Relaxed point defects in Sc5S7 (C2/m)

Each is one defect in a periodic cell, named by the atoms that it adds and removes. Nearby atoms may have rearranged, and its site needn't be the most stable one. Unless it was free, the lattice is the bulk crystal's, which may come from another functional.

One interstitial H atom (HS42Sc30), relaxed in r2SCAN with the lattice free:
73
Lattice="0 -10.7746 0 -12.0742 0 -0.0021 8.76 26.9366 -10.7" pbc="T T T"
Sc 2.726 17.969 -10.673
Sc 2.75 21.558 -10.688
Sc 2.75 25.155 -10.688
S -1.568 21.57 -10.198
S -1.568 25.142 -10.198
S 4.48 16.182 -10.123
S -1.551 17.969 -10.13
S 4.48 19.756 -10.123
S 4.499 23.356 -10.13
Sc -0.226 12.582 -8.764
Sc 5.861 14.374 -8.672
Sc -0.206 16.171 -8.691
Sc 5.829 17.969 -8.702
Sc -0.206 19.767 -8.691
Sc 5.861 21.564 -8.672
S -4.359 12.582 -8.515
S 1.628 10.791 -8.405
S 1.628 14.372 -8.405
S -4.394 16.188 -8.416
S 1.628 17.969 -8.383
S -4.394 19.75 -8.416
S 4.623 8.984 -6.888
S -1.388 10.794 -6.934
S 4.616 12.582 -6.892
S -1.388 14.37 -6.934
S 4.623 16.179 -6.888
S -1.368 7.194 -6.837
Sc -3.146 12.582 -6.256
Sc -3.107 5.4 -6.211
Sc -3.107 8.988 -6.211
Sc 2.889 10.766 -6.166
Sc 2.889 14.397 -6.166
Sc 2.885 7.194 -6.138
S -4.726 3.593 -5.445
S -4.684 7.194 -5.382
S -4.726 10.796 -5.445
S 1.343 12.582 -5.354
S 1.296 5.419 -5.315
S 1.296 8.969 -5.315
Sc -6.258 1.807 -4.542
Sc -0.23 3.585 -4.529
Sc -6.232 5.395 -4.529
Sc -6.232 8.994 -4.529
Sc -0.23 10.803 -4.529
Sc -0.331 7.194 -4.201
S -7.973 0.012 -3.791
S -1.982 1.807 -3.826
S -7.973 3.602 -3.791
S -2.029 5.293 -3.837
S -7.921 7.194 -3.818
S -2.029 9.096 -3.837
S 1.339 -3.58 -2.327
S -4.963 -1.788 -2.296
S 1.08 0.007 -2.299
S -4.996 1.807 -2.296
S 1.08 3.607 -2.299
S -4.963 5.401 -2.296
H -1.102 -3.58 -2.238
Sc -9.069 -5.432 -1.958
Sc -3.024 -3.58 -1.97
Sc -9.069 -1.729 -1.958
Sc -3.155 0.026 -1.978
Sc -9.16 1.807 -1.957
Sc -3.155 3.588 -1.978
S -1.777 -8.968 -0.555
S -7.793 -7.185 -0.517
S -1.832 -5.445 -0.491
S -7.769 -3.58 -0.536
S -1.832 -1.716 -0.491
S -7.793 0.024 -0.517
Sc -0.096 -3.58 -0.29
Sc 0.004 -7.179 -0.009
Sc 0.004 0.018 -0.009
